Relaxed structures: P-3m1 SnS2(0001) on R-3 SbI3(0001)

13 cells of SnS2(0001) on 3 of SbI3(0001), with [2-750] along [10-10]; the film is strained by −2.6% and −2.6% in the plane and +3.1% along its normal. The learned potential PET-MAD placed the film on the substrate, for up to three pairs of terminations. DFT then relaxed up to 6 Å on each side of the interface, with the rest of the substrate held and the rest of the film rigid, and the same atoms of each slab alone.

The interface (54 I, 104 S, 18 Sb and 52 Sn atoms), relaxed in r2SCAN+rVV10:
228
Lattice="0 12.8717 0 -11.1472 -6.4359 0 0 0 56" pbc="T T F"
I -9.929 -4.277 7.035
I -6.166 -2.128 7.034
I -9.903 -0.027 7.035
I -2.471 -0.027 7.035
I -6.214 2.159 7.035
I -9.882 4.308 7.034
I -2.451 4.308 7.034
I -6.187 6.409 7.035
I -2.498 8.595 7.035
Sb -11.143 -2.141 8.777
Sb -3.711 -2.141 8.777
Sb -7.426 0.001 8.816
Sb -7.427 4.295 8.777
Sb -11.142 6.437 8.816
Sb -3.71 6.437 8.816
I -8.668 -2.115 10.559
I -4.978 -0.016 10.564
I -8.637 2.13 10.561
I -1.205 2.13 10.561
I -4.952 4.321 10.559
I -8.693 6.42 10.564
I -1.262 6.42 10.564
I -4.921 8.566 10.561
I -1.236 10.757 10.559
I -9.871 -4.271 13.9
I -6.195 -2.187 13.9
I -9.944 0.023 13.9
I -2.512 0.023 13.9
I -6.156 2.164 13.9
I -9.911 4.249 13.9
I -2.479 4.249 13.9
I -6.228 6.458 13.9
I -2.44 8.6 13.9
Sb -7.431 -4.291 15.643
Sb -3.716 2.145 15.643
Sb 0 8.581 15.643
Sb -3.716 -2.145 15.703
Sb -7.431 4.291 15.703
Sb 0 4.291 15.703
I -8.707 -2.164 17.446
I -4.919 -0.023 17.446
I -8.668 2.187 17.446
I -1.237 2.187 17.446
I -4.992 4.271 17.446
I -8.635 6.413 17.446
I -1.203 6.413 17.446
I -4.952 8.623 17.446
I -1.276 10.707 17.446
I -6.218 2.084 20.749
I -2.515 4.305 20.736
I -9.88 -4.327 20.781
I -6.231 -2.151 20.773
I -9.908 0.004 20.783
I -2.428 0.015 20.758
I -9.925 4.302 20.799
I -6.163 6.45 20.766
I -2.481 8.563 20.791
Sb -7.427 -0.024 22.513
Sb -3.717 2.161 22.508
Sb -11.145 6.428 22.53
Sb -3.725 6.441 22.515
Sb -11.142 2.125 22.578
Sb -7.438 8.563 22.577
I -4.945 0.005 24.236
I -1.272 2.187 24.246
I -4.977 4.272 24.248
I -8.605 -2.188 24.337
I -8.716 2.07 24.341
I -8.688 6.478 24.342
I -1.253 6.476 24.332
I -4.969 8.506 24.337
I -1.162 10.723 24.337
S -9.197 -4.183 27.75
S -10.913 1.754 27.75
S -6.605 6.194 27.742
S -5.757 -3.17 27.784
S -8.315 -0.701 27.78
S -1.495 1.236 27.819
S -7.451 2.732 27.782
S -4.027 3.694 27.808
S -0.613 4.706 27.76
S -10.068 5.207 27.754
S -3.189 7.189 27.756
S -2.363 10.671 27.806
S -4.892 0.269 27.855
Sn -10.333 -0.229 29.247
Sn -9.475 3.235 29.246
Sn -8.618 6.697 29.223
Sn -5.191 7.691 29.242
Sn -7.765 -2.703 29.26
Sn -4.337 -1.716 29.339
Sn -6.902 0.764 29.32
Sn -0.041 2.733 29.27
Sn -6.041 4.225 29.274
Sn -2.614 5.211 29.265
Sn -1.763 8.678 29.258
Sn -0.903 12.14 29.299
Sn -3.47 1.746 29.358
S -8.056 4.729 30.743
S -1.183 6.699 30.749
S -7.194 8.174 30.736
S -10.596 -5.679 30.76
S -9.762 -2.205 30.753
S -6.355 -1.233 30.804
S -2.889 -0.244 30.831
S -8.926 1.264 30.765
S -5.488 2.263 30.816
S -2.022 3.252 30.793
S -4.617 5.718 30.756
S -3.76 9.146 30.775
S -0.324 10.151 30.762
S -9.191 -4.194 33.851
S -5.761 -3.204 33.851
S -8.334 -0.729 33.851
S -4.904 0.261 33.851
S -1.474 1.252 33.851
S -10.906 1.747 33.851
S -7.476 2.737 33.851
S -4.046 3.727 33.851
S -0.616 4.717 33.851
S -10.049 5.212 33.851
S -6.619 6.202 33.851
S -3.189 7.192 33.851
S -2.331 10.658 33.851
Sn -7.762 -2.71 35.352
Sn -4.332 -1.72 35.352
Sn -10.334 -0.235 35.352
Sn -6.904 0.755 35.352
Sn -3.474 1.745 35.352
Sn -0.044 2.736 35.352
Sn -9.477 3.231 35.352
Sn -6.047 4.221 35.352
Sn -2.617 5.211 35.352
Sn -8.619 6.696 35.352
Sn -5.189 7.686 35.352
Sn -1.759 8.676 35.352
Sn -0.902 12.142 35.352
S -10.619 -5.682 36.851
S -9.762 -2.217 36.851
S -6.332 -1.227 36.851
S -2.902 -0.236 36.851
S -8.904 1.249 36.851
S -5.474 2.239 36.851
S -2.045 3.229 36.851
S -8.047 4.714 36.851
S -4.617 5.704 36.851
S -1.187 6.694 36.851
S -7.189 8.18 36.851
S -3.76 9.17 36.851
S -0.33 10.16 36.851
S -9.191 -4.194 39.963
S -5.761 -3.204 39.963
S -8.334 -0.729 39.963
S -4.904 0.261 39.963
S -1.474 1.252 39.963
S -10.906 1.747 39.963
S -7.476 2.737 39.963
S -4.046 3.727 39.963
S -0.616 4.717 39.963
S -10.049 5.212 39.963
S -6.619 6.202 39.963
S -3.189 7.192 39.963
S -2.331 10.658 39.963
Sn -7.762 -2.71 41.463
Sn -4.332 -1.72 41.463
Sn -10.334 -0.235 41.463
Sn -6.904 0.755 41.463
Sn -3.474 1.745 41.463
Sn -0.044 2.736 41.463
Sn -9.477 3.231 41.463
Sn -6.047 4.221 41.463
Sn -2.617 5.211 41.463
Sn -8.619 6.696 41.463
Sn -5.189 7.686 41.463
Sn -1.759 8.676 41.463
Sn -0.902 12.142 41.463
S -10.619 -5.682 42.962
S -9.762 -2.217 42.962
S -6.332 -1.227 42.962
S -2.902 -0.236 42.962
S -8.904 1.249 42.962
S -5.474 2.239 42.962
S -2.045 3.229 42.962
S -8.047 4.714 42.962
S -4.617 5.704 42.962
S -1.187 6.694 42.962
S -7.189 8.18 42.962
S -3.76 9.17 42.962
S -0.33 10.16 42.962
S -9.193 -4.2 46.017
S -5.763 -3.21 46.017
S -8.335 -0.735 46.017
S -4.905 0.255 46.017
S -1.475 1.245 46.017
S -10.908 1.741 46.017
S -7.478 2.731 46.017
S -4.048 3.721 46.017
S -0.618 4.711 46.017
S -10.05 5.206 46.017
S -6.62 6.196 46.017
S -3.19 7.186 46.017
S -2.333 10.652 46.017
Sn -7.767 -2.714 47.515
Sn -4.337 -1.724 47.515
Sn -10.339 -0.239 47.515
Sn -6.909 0.751 47.515
Sn -3.479 1.741 47.515
Sn -0.049 2.732 47.515
Sn -9.482 3.227 47.515
Sn -6.052 4.217 47.515
Sn -2.622 5.207 47.515
Sn -8.624 6.692 47.515
Sn -5.194 7.682 47.515
Sn -1.764 8.672 47.515
Sn -0.907 12.138 47.515
S -10.625 -5.686 49.012
S -9.768 -2.221 49.012
S -6.338 -1.231 49.012
S -2.908 -0.241 49.012
S -8.91 1.245 49.012
S -5.48 2.235 49.012
S -2.05 3.225 49.012
S -8.053 4.71 49.012
S -4.623 5.7 49.012
S -1.193 6.69 49.012
S -7.195 8.176 49.012
S -3.765 9.166 49.012
S -0.335 10.156 49.012

The strained slab of P-3m1 SnS2(0001) alone (104 S and 52 Sn atoms), relaxed in r2SCAN+rVV10:
156
Lattice="0 12.8717 0 -11.1472 -6.4359 0 0 0 34.56" pbc="T T F"
S -9.19 -4.196 6.673
S -5.76 -3.206 6.673
S -8.332 -0.731 6.673
S -4.902 0.259 6.673
S -1.472 1.249 6.673
S -10.904 1.745 6.673
S -7.475 2.735 6.673
S -4.045 3.725 6.673
S -0.615 4.715 6.673
S -10.047 5.21 6.673
S -6.617 6.2 6.673
S -3.187 7.19 6.673
S -2.33 10.656 6.673
Sn -7.759 -2.711 8.169
Sn -4.329 -1.72 8.169
Sn -10.332 -0.235 8.169
Sn -6.902 0.755 8.169
Sn -3.472 1.745 8.169
Sn -0.042 2.735 8.169
Sn -9.474 3.23 8.169
Sn -6.044 4.22 8.169
Sn -2.614 5.21 8.169
Sn -8.617 6.696 8.169
Sn -5.187 7.686 8.169
Sn -1.757 8.676 8.169
Sn -0.899 12.141 8.169
S -10.618 -5.683 9.666
S -9.76 -2.217 9.666
S -6.331 -1.227 9.666
S -2.901 -0.237 9.666
S -8.903 1.248 9.666
S -5.473 2.239 9.666
S -2.043 3.229 9.666
S -8.046 4.714 9.666
S -4.615 5.704 9.666
S -1.186 6.694 9.666
S -7.188 8.179 9.666
S -3.758 9.169 9.666
S -0.328 10.159 9.666
S -9.193 -4.197 12.726
S -5.763 -3.207 12.726
S -8.336 -0.731 12.726
S -4.906 0.259 12.726
S -1.476 1.249 12.726
S -10.908 1.744 12.726
S -7.479 2.734 12.726
S -4.049 3.724 12.726
S -0.619 4.714 12.726
S -10.051 5.209 12.726
S -6.621 6.199 12.726
S -3.191 7.19 12.726
S -2.334 10.655 12.726
Sn -7.764 -2.713 14.226
Sn -4.334 -1.723 14.226
Sn -10.336 -0.238 14.226
Sn -6.907 0.753 14.226
Sn -3.477 1.743 14.226
Sn -0.047 2.733 14.226
Sn -9.479 3.228 14.226
Sn -6.049 4.218 14.226
Sn -2.619 5.208 14.226
Sn -8.622 6.693 14.226
Sn -5.192 7.683 14.226
Sn -1.762 8.674 14.226
Sn -0.904 12.139 14.226
S -10.622 -5.685 15.726
S -9.764 -2.22 15.726
S -6.334 -1.229 15.726
S -2.904 -0.239 15.726
S -8.907 1.246 15.726
S -5.477 2.236 15.726
S -2.047 3.226 15.726
S -8.049 4.711 15.726
S -4.619 5.702 15.726
S -1.189 6.692 15.726
S -7.192 8.177 15.726
S -3.762 9.167 15.726
S -0.332 10.157 15.726
S -9.193 -4.197 18.838
S -5.763 -3.207 18.838
S -8.336 -0.731 18.838
S -4.906 0.259 18.838
S -1.476 1.249 18.838
S -10.908 1.744 18.838
S -7.479 2.734 18.838
S -4.049 3.724 18.838
S -0.619 4.714 18.838
S -10.051 5.209 18.838
S -6.621 6.199 18.838
S -3.191 7.19 18.838
S -2.334 10.655 18.838
Sn -7.764 -2.713 20.338
Sn -4.334 -1.723 20.338
Sn -10.336 -0.238 20.338
Sn -6.907 0.753 20.338
Sn -3.477 1.743 20.338
Sn -0.047 2.733 20.338
Sn -9.479 3.228 20.338
Sn -6.049 4.218 20.338
Sn -2.619 5.208 20.338
Sn -8.622 6.693 20.338
Sn -5.192 7.683 20.338
Sn -1.762 8.674 20.338
Sn -0.904 12.139 20.338
S -10.622 -5.685 21.837
S -9.764 -2.22 21.837
S -6.334 -1.229 21.837
S -2.904 -0.239 21.837
S -8.907 1.246 21.837
S -5.477 2.236 21.837
S -2.047 3.226 21.837
S -8.049 4.711 21.837
S -4.619 5.702 21.837
S -1.189 6.692 21.837
S -7.192 8.177 21.837
S -3.762 9.167 21.837
S -0.332 10.157 21.837
S -9.195 -4.203 24.892
S -5.765 -3.213 24.892
S -8.337 -0.738 24.892
S -4.907 0.253 24.892
S -1.478 1.243 24.892
S -10.91 1.738 24.892
S -7.48 2.728 24.892
S -4.05 3.718 24.892
S -0.62 4.708 24.892
S -10.052 5.203 24.892
S -6.622 6.193 24.892
S -3.192 7.183 24.892
S -2.335 10.649 24.892
Sn -7.769 -2.717 26.39
Sn -4.339 -1.727 26.39
Sn -10.341 -0.242 26.39
Sn -6.912 0.749 26.39
Sn -3.482 1.739 26.39
Sn -0.052 2.729 26.39
Sn -9.484 3.224 26.39
Sn -6.054 4.214 26.39
Sn -2.624 5.204 26.39
Sn -8.626 6.689 26.39
Sn -5.197 7.679 26.39
Sn -1.767 8.67 26.39
Sn -0.909 12.135 26.39
S -10.627 -5.689 27.887
S -9.77 -2.224 27.887
S -6.34 -1.233 27.887
S -2.91 -0.243 27.887
S -8.912 1.242 27.887
S -5.482 2.232 27.887
S -2.052 3.222 27.887
S -8.055 4.707 27.887
S -4.625 5.697 27.887
S -1.195 6.688 27.887
S -7.197 8.173 27.887
S -3.767 9.163 27.887
S -0.338 10.153 27.887
